Relaxed surfaces of Pt2Te13 (P21/m)

Miller indices refer to the conventional cell with roughly a = 13.2 Å, b = 4.0 Å, c = 18.6 Å, beta = 97.0°. A slab's termination, or an adsorbate's site, needn't be the most stable one. Unless it was free, the lattice is the bulk crystal's, which may come from another functional.

A (001) slab (4 Pt and 26 Te atoms), relaxed in r2SCAN+rVV10 with the first 9 atoms held:
30
Lattice="4.0625 0 0 0 13.0647 0 0 0 29.221" pbc="T T F"
Te 1.016 0.375 13.125
Te 1.016 9.016 13.387
Te 1.016 4.865 13.474
Te 3.047 2.602 13.808
Te 3.047 11.274 13.781
Te 3.047 6.942 14.296
Te 1.016 2.939 17.044
Te 1.016 11.502 17.067
Te 1.016 7.24 17.355
Te 3.047 2.546 7.132
Te 1.016 12.246 7.107
Te 3.047 8.971 7.235
Te 1.016 5.757 7.277
Pt 1.016 1.455 8.512
Pt 3.047 11.259 8.576
Pt 3.047 4.717 8.69
Pt 1.016 7.988 8.703
Te 3.047 0.454 9.945
Te 1.016 10.284 10.038
Te 1.016 3.609 10.054
Te 3.047 6.962 10.15
Te 3.047 0.276 17.879
Te 3.047 9.089 18.126
Te 3.047 4.54 18.23
Te 1.016 0.569 21.171
Te 1.016 4.903 21.196
Te 1.016 9.323 21.244
Te 3.047 7.033 21.848
Te 3.047 2.626 21.946
Te 3.047 11.42 21.959

A (001) slab (4 Pt and 26 Te atoms), relaxed in r2SCAN+rVV10 with the first 15 atoms held:
30
Lattice="4.0625 0 0 0 13.0647 0 0 0 29.475" pbc="T T F"
Te 3.047 8.199 11.827
Te 3.047 4.049 11.915
Te 3.047 12.689 12.177
Te 3.047 2.661 15.179
Te 1.016 5.952 15.219
Te 3.047 9.227 15.329
Te 1.016 12.382 15.28
Pt 1.016 1.625 16.588
Pt 3.047 4.902 16.632
Pt 1.016 8.162 16.719
Pt 3.047 11.44 16.763
Te 1.016 3.838 18.022
Te 3.047 0.683 18.07
Te 3.047 7.113 18.132
Te 1.016 10.404 18.171
Te 1.016 4.018 7.174
Te 1.016 8.529 7.213
Te 1.016 12.78 7.312
Te 3.047 5.888 7.97
Te 3.047 1.569 8.166
Te 3.047 10.31 8.178
Te 1.016 6.108 11.015
Te 1.016 1.775 11.496
Te 1.016 10.456 11.502
Te 1.016 0.262 21.056
Te 1.016 8.91 21.364
Te 1.016 4.777 21.583
Te 3.047 11.299 21.826
Te 3.047 2.645 21.916
Te 3.047 7.002 22.425
